Relaxed crystal structures

Be2C (Fm-3m), relaxed in r2SCAN:
{"group": "Fm-3m", "cell": {"a": 4.321}, "sites": [["C", "4a", 0, 0, 0], ["Be", "8c", 0.25, 0.25, 0.25]]}

ZrBe2C2 (P-3m1), relaxed in r2SCAN:
{"group": "P-3m1", "cell": {"a": 3.213, "c": 5.27}, "sites": [["Zr", "1a", 0, 0, 0], ["C", "2d", "1/3", "2/3", 0.2687], ["Be", "2d", "1/3", "2/3", 0.6207]]}

MgBeC (P4/nmm), relaxed in r2SCAN:
{"group": "P4/nmm", "origin": 2, "cell": {"a": 3.199, "c": 5.313}, "sites": [["Be", "2a", 0.75, 0.25, 0], ["C", "2c", 0.25, 0.25, 0.2048], ["Mg", "2c", 0.25, 0.25, 0.6535]]}

Be3N2 (Ia-3), relaxed in r2SCAN:
{"group": "Ia-3", "cell": {"a": 8.115}, "sites": [["Be", "48e", 0.386, 0.1457, 0.3803], ["N", "8b", 0.25, 0.25, 0.25], ["N", "24d", 0.9789, 0, 0.25]]}

Be3P2 (Ia-3), relaxed in r2SCAN:
{"group": "Ia-3", "cell": {"a": 10.195}, "sites": [["Be", "48e", 0.3796, 0.1308, 0.3742], ["P", "8b", 0.25, 0.25, 0.25], ["P", "24d", 0.9935, 0, 0.25]]}

Be3As2 (Ia-3), relaxed in r2SCAN:
{"group": "Ia-3", "cell": {"a": 10.597}, "sites": [["Be", "48e", 0.3794, 0.1301, 0.3736], ["As", "8b", 0.25, 0.25, 0.25], ["As", "24d", 0.995, 0, 0.25]]}

Be3P2 (P-421m), relaxed in r2SCAN:
{"group": "P-42_1m", "cell": {"a": 5.794, "c": 3.797}, "sites": [["Be", "2a", 0, 0, 0], ["Be", "4e", 0.1387, 0.6387, 0.253], ["P", "4e", 0.2719, 0.7719, 0.7412]]}

BeAlB (F-43m), relaxed in r2SCAN:
{"group": "F-43m", "cell": {"a": 4.95}, "sites": [["B", "4a", 0, 0, 0], ["Be", "4c", 0.25, 0.25, 0.25], ["Al", "4d", 0.75, 0.75, 0.75]]}

Be4BP (I41/amd), relaxed in r2SCAN:
{"group": "I4_1/amd", "origin": 1, "cell": {"a": 4.914, "c": 9.542}, "sites": [["P", "4a", 0, 0, 0], ["B", "4b", 0, 0, 0.5], ["Be", "16f", 0.2891, 0.25, 0.125]]}

Be7BP3 (R3m), relaxed in r2SCAN:
{"group": "R3m", "cell": {"a": 6.959, "c": 8.78}, "sites": [["B", "3a", 0, 0, 0], ["P", "9b", 0.1624, 0.8376, 0.3527], ["Be", "3a", 0, 0, 0.7707], ["Be", "9b", 0.1447, 0.8553, 0.1007], ["Be", "9b", 0.847, 0.153, 0.9383]]}

Be7BP3 (P2221), relaxed in r2SCAN:
{"group": "P222_1", "cell": {"a": 5.003, "b": 9.955, "c": 4.936}, "sites": [["B", "2c", 0, 0.1186, 0.25], ["P", "2d", 0.5, 0.8791, 0.25], ["P", "2d", 0.5, 0.3682, 0.25], ["P", "2c", 0, 0.6298, 0.25], ["Be", "2a", 0.2129, 0, 0], ["Be", "2a", 0.786, 0, 0], ["Be", "2b", 0.2604, 0.5, 0], ["Be", "4e", 0.2253, 0.2368, 0.0267], ["Be", "4e", 0.7688, 0.243, 0.0197]]}

Be3P2 (I41/acd), relaxed in r2SCAN:
{"group": "I4_1/acd", "origin": 2, "cell": {"a": 10.199, "c": 20.324}, "sites": [["P", "16d", 0, 0.25, -0.0009], ["P", "16e", 0.2435, 0, 0.25], ["P", "32g", 0.2481, 0.2525, 0.1249], ["Be", "32g", 0.1292, 0.3707, 0.0594], ["Be", "32g", 0.1219, 0.6307, 0.0656], ["Be", "32g", 0.1231, 0.1202, 0.0627]]}

Be3P2 (P42/nmc), relaxed in r2SCAN:
{"group": "P4_2/nmc", "origin": 2, "cell": {"a": 7.184, "c": 10.238}, "sites": [["Be", "8g", 0.25, 0.0094, 0.1302], ["Be", "8g", 0.25, 0.5013, 0.3808], ["Be", "8g", 0.25, 0.5101, 0.8704], ["P", "4c", 0.75, 0.25, 0.5021], ["P", "4d", 0.25, 0.25, 0.4949], ["P", "8f", 0.5001, 0.4999, 0.25]]}

Be3P2 (P-421m), relaxed in SCAN:
{"group": "P-42_1m", "cell": {"a": 5.781, "c": 3.788}, "sites": [["Be", "2a", 0, 0, 0], ["Be", "4e", 0.1386, 0.6386, 0.2523], ["P", "4e", 0.2716, 0.7716, 0.7401]]}

Be3P2 (P63/mmc), relaxed in r2SCAN:
{"group": "P6_3/mmc", "cell": {"a": 3.598, "c": 12.181}, "sites": [["P", "2a", 0, 0, 0], ["P", "2c", "1/3", "2/3", 0.25], ["Be", "2b", 0, 0, 0.25], ["Be", "4f", "1/3", "2/3", 0.0729]]}
